Relaxed structures: In0.5625Ga0.4375As/In0.75Al0.0625Ga0.1875As on In0.625Al0.375As(001)

Each layer is strained to the substrate's lattice, and an alloy is one quasirandom cell.

Bulk In0.75Al0.0625Ga0.1875As, strained in its (001) plane (1 Al, 16 As, 3 Ga and 12 In atoms), relaxed in r2SCAN+rVV10:
32
Lattice="8.3835 0 0 0 8.3835 0 0 0 12.0627" pbc="T T T"
Al 4.247 4.21 0.782
In 8.329 4.211 0.784
In 4.247 8.364 0.776
In 8.32 8.36 0.78
As 2.196 4.206 2.142
As 2.092 8.376 2.233
As 6.192 4.193 2.343
As 6.282 0.001 2.429
In 2.11 2.121 3.74
In 2.109 6.267 3.738
Ga 6.271 6.273 3.746
Ga 6.271 2.113 3.754
As 4.298 2.096 5.215
As 8.276 2.106 5.19
As 4.288 6.288 5.187
As 8.284 6.277 5.162
In 4.249 4.209 6.758
In 8.325 4.209 6.755
In 4.245 8.366 6.764
In 8.323 8.365 6.759
As 2.097 4.191 8.236
As 2.103 0.001 8.263
As 6.287 4.29 8.386
As 6.274 8.284 8.411
In 2.123 2.112 9.823
In 6.268 2.109 9.834
In 2.12 6.271 9.822
Ga 6.273 6.27 9.838
As 8.282 6.285 11.247
As 8.38 2.094 11.336
As 4.303 6.189 11.338
As 4.205 2.197 11.429

A superlattice of the two layers (2 Al, 48 As, 16 Ga and 30 In atoms), relaxed in r2SCAN:
96
Lattice="8.3835 0 0 0 8.3835 0 0 0 35.6756" pbc="T T T"
Ga 4.256 4.21 0.728
In 8.333 4.202 0.698
In 8.321 8.372 0.716
In 4.247 8.379 0.767
As 2.188 4.272 2.091
As 6.208 4.187 2.245
As 2.08 8.295 2.244
As 6.298 0.012 2.398
Ga 2.111 6.229 3.597
In 2.107 2.146 3.652
Ga 6.274 2.153 3.683
Ga 6.276 6.237 3.653
As 0.01 6.18 4.978
As 4.183 6.195 4.998
As 4.292 2.188 5.126
As 8.282 2.197 5.104
Ga 4.221 4.232 6.501
Ga 8.354 4.229 6.495
In 4.222 8.343 6.521
In 8.346 8.341 6.519
As 2.094 4.198 7.812
As 6.289 4.299 7.921
As 2.102 0.007 8.021
As 6.273 8.277 8.129
In 2.115 2.166 9.486
In 6.275 2.155 9.492
In 2.113 6.229 9.48
Ga 6.276 6.227 9.481
As 8.279 6.265 10.902
As 0.006 2.097 11.027
As 4.3 6.167 10.969
As 4.192 2.212 11.093
Ga 4.23 4.23 12.508
In 8.354 4.225 12.525
In 4.224 8.342 12.473
In 8.343 8.331 12.529
As 2.202 4.303 13.925
As 6.188 4.196 14.02
As 2.12 8.262 14.029
As 6.253 8.38 14.126
In 2.142 2.124 15.415
Ga 6.239 2.131 15.422
Ga 2.146 6.246 15.44
Ga 6.246 6.252 15.427
As 8.372 6.257 16.722
As 8.274 2.115 16.785
As 4.303 2.194 16.934
As 4.214 6.186 16.87
In 8.314 8.363 18.299
Al 4.249 4.202 18.368
In 8.325 4.204 18.352
In 4.248 8.367 18.358
As 2.191 4.177 19.716
As 2.074 0.015 19.788
As 6.197 4.205 19.924
As 6.298 8.372 19.993
In 2.107 2.114 21.337
Ga 6.277 2.108 21.325
In 2.105 6.271 21.286
Ga 6.276 6.277 21.333
As 8.295 6.277 22.743
As 4.305 2.094 22.798
As 8.272 2.106 22.781
As 4.279 6.291 22.761
In 4.249 4.213 24.345
In 8.327 4.211 24.345
In 8.325 8.363 24.349
In 4.244 8.364 24.352
As 2.096 4.192 25.834
As 2.102 0.003 25.859
As 6.289 4.294 25.982
As 6.275 8.284 26.003
In 2.118 2.111 27.426
In 6.275 2.109 27.434
In 2.115 6.275 27.424
Ga 6.277 6.275 27.442
As 4.302 6.192 28.935
As 8.281 6.298 28.867
As 8.38 2.083 28.958
As 4.206 2.198 29.026
Al 4.245 4.213 30.439
In 4.241 8.366 30.44
In 8.327 4.213 30.458
In 8.313 8.36 30.498
As 2.202 4.222 31.807
As 2.112 8.368 31.935
As 6.181 4.193 32.008
As 6.244 0.007 32.134
In 2.138 2.141 33.406
In 2.14 6.255 33.45
Ga 6.24 6.257 33.43
Ga 6.239 2.135 33.456
As 8.294 2.103 34.821
As 8.27 6.281 34.808
As 4.277 2.192 34.967
As 4.307 6.204 34.954
